Relaxed structures from a DFT study of the aqueous cleavage of the Si-O bond of Si(CH3)3-OSiH3 (a cluster model of a low-k organosilicate) by HF with H3PO4; 3 further explicit waters, its parts already together

They can include metastable forms and fragments. Learned potentials proposed many of the starting structures.

The reactants' complex (3 C, 1 F, 22 H, 8 O, 1 P and 2 Si atoms, singlet), relaxed in B3LYP-D4 in a continuum of water:
37
pbc="F F F"
C -2.399 0.93 -0.135
Si -1.762 -0.46 0.924
C -0.779 0.155 2.376
C -3.142 -1.597 1.449
O -0.685 -1.379 -0.02
Si -0.904 -2.545 -1.184
F 0.537 3.282 0.646
O 1.857 -0.888 0.457
P 2.439 0.431 -0.17
O 3.409 0.036 -1.32
O 3.401 1.048 0.885
O 1.326 1.346 -0.607
O 2.248 2.465 2.692
O 2.268 -0.924 -3.386
O 0.017 0.501 -2.915
H -3.118 1.542 0.434
H -2.914 0.542 -1.029
H -1.577 1.584 -0.465
H -1.431 0.738 3.047
H 0.046 0.807 2.052
H -0.354 -0.682 2.953
H -3.868 -1.046 2.07
H -3.686 -2 0.578
H -2.76 -2.444 2.041
H 0.395 -2.738 -1.863
H -1.329 -3.814 -0.545
H -1.94 -2.115 -2.15
H 0.845 2.484 0.123
H 0.883 -1.064 0.28
H 2.97 -0.388 -2.157
H 2.954 1.578 1.642
H 1.777 1.913 3.337
H 1.544 2.884 2.155
H 2.066 -1.866 -3.268
H 1.391 -0.458 -3.329
H -0.109 1.256 -3.511
H 0.382 0.886 -2.087

The products' complex (3 C, 1 F, 22 H, 8 O, 1 P and 2 Si atoms, singlet), relaxed in B3LYP-D4 in a continuum of water:
37
pbc="F F F"
C -1.367 -1.99 0.639
Si 0.241 -2.371 -0.199
C 0.156 -2.29 -2.049
C 1.038 -3.923 0.43
O -1.486 1.59 1.386
Si -2.872 1.385 2.276
F 1.287 -1.135 0.244
O -0.971 1.134 -1.113
P -0.597 2.345 -2.049
O 0.576 1.786 -2.936
O -0.05 3.495 -1.127
O -1.698 2.846 -2.902
O 1.889 3 0.512
O 2.498 0.523 -1.71
O 0.985 0.926 2.081
H -1.233 -1.885 1.728
H -1.808 -1.062 0.248
H -2.08 -2.812 0.461
H -0.513 -3.082 -2.426
H 1.151 -2.441 -2.498
H -0.238 -1.319 -2.385
H 0.415 -4.794 0.168
H 1.147 -3.899 1.527
H 2.034 -4.069 -0.018
H -3.991 1.41 1.308
H -2.844 0.093 3.002
H -3.029 2.488 3.257
H -0.596 1.351 1.768
H -1.241 1.346 -0.163
H 1.315 1.29 -2.45
H 0.709 3.273 -0.482
H 2.06 3.778 1.065
H 1.628 2.285 1.14
H 2.936 -0.093 -2.317
H 2.127 -0.041 -1.005
H 1.162 0.099 1.593
H 1.262 0.767 2.997
